Relaxed structures from a DFT study of the aqueous oxidation of the Si-H bond of Si(GeH3)2(SiH3)-H (a cluster model of SiGe) by H2O2; 3 further explicit waters

They can include metastable forms and fragments. Learned potentials proposed many of the starting structures.

The reactants' complex (2 Ge, 18 H, 5 O and 2 Si atoms, singlet), relaxed in B3LYP-D4 in a continuum of water:
27
pbc="F F F"
Si -3.513 0.179 1.104
Si -1.233 -0.223 0.747
Ge 0.052 0.71 2.538
Ge -0.827 -2.576 0.607
H -0.816 0.417 -0.529
O 0.382 1.823 -2.787
O 1.34 1.084 -3.573
O 2.485 -0.555 -0.257
O 1.156 -1.372 -2.49
O 1.846 2.154 -0.487
H -4.339 -0.383 0.002
H -3.938 -0.459 2.378
H -3.794 1.638 1.198
H -0.66 0.494 3.889
H 1.445 0.051 2.62
H 0.253 2.229 2.335
H 0.675 -2.89 0.763
H -1.3 -3.139 -0.751
H -1.589 -3.318 1.726
H 0.884 2.011 -1.954
H 1.232 0.152 -3.228
H 2.188 -0.889 0.603
H 2.279 0.406 -0.244
H 0.244 -1.627 -2.28
H 1.577 -1.165 -1.617
H 1.35 2.516 0.266
H 2.619 2.733 -0.581

The products' complex (2 Ge, 18 H, 5 O and 2 Si atoms, singlet), relaxed in B3LYP-D4 in a continuum of water:
27
pbc="F F F"
Si -0.379 -2.431 2.653
Si 0.116 -0.719 1.118
Ge 1.363 1.015 2.206
Ge 1.45 -1.612 -0.666
H -1.653 -0.392 -0.334
O -2.143 -0.878 -1.821
O -1.301 -0.04 0.539
O -0.467 0.566 -3.384
O -1.274 2.674 0.163
O 0.75 2.299 -1.654
H 0.882 -3.011 3.188
H -1.179 -1.913 3.796
H -1.157 -3.522 2.004
H 2.49 0.395 3.06
H 0.459 1.852 3.138
H 2.01 1.971 1.182
H 0.65 -2.595 -1.547
H 2.651 -2.379 -0.069
H 2.006 -0.495 -1.574
H -1.915 -1.812 -1.951
H -1.36 1.712 0.371
H -1.546 -0.377 -2.438
H -0.927 1.106 -4.043
H 0.065 2.497 -0.968
H -0.996 3.086 0.995
H 1.427 1.788 -1.183
H -0.02 1.215 -2.781

An intermediate (2 Ge, 18 H, 5 O and 2 Si atoms, singlet), relaxed in B3LYP-D4 in a continuum of water:
27
pbc="F F F"
Si 2.232 0.832 1.5
Si 1.112 0.679 -0.549
Ge 3.311 0.516 -1.814
Ge 0.427 -1.502 -1.301
H 0.781 1.935 -1.287
O -0.663 0.801 0.263
O -0.897 2.1 0.875
O -1.39 -0.948 2.141
O -2.968 0.171 -0.908
O -3.5 -1.456 0.912
H 3.09 -0.375 1.674
H 1.361 0.926 2.706
H 3.146 2.009 1.526
H 4.186 1.814 -1.748
H 3.161 0.295 -3.357
H 4.329 -0.603 -1.412
H 1.582 -2.501 -1.048
H 0.188 -1.49 -2.831
H -0.843 -2.105 -0.656
H -1.038 -0.265 1.499
H -0.979 2.69 0.103
H -2.632 -1.307 1.508
H -1.535 -0.481 2.979
H -3.545 0.95 -0.894
H -2.083 0.474 -0.546
H -3.363 -0.792 0.098
H -3.475 -2.366 0.567
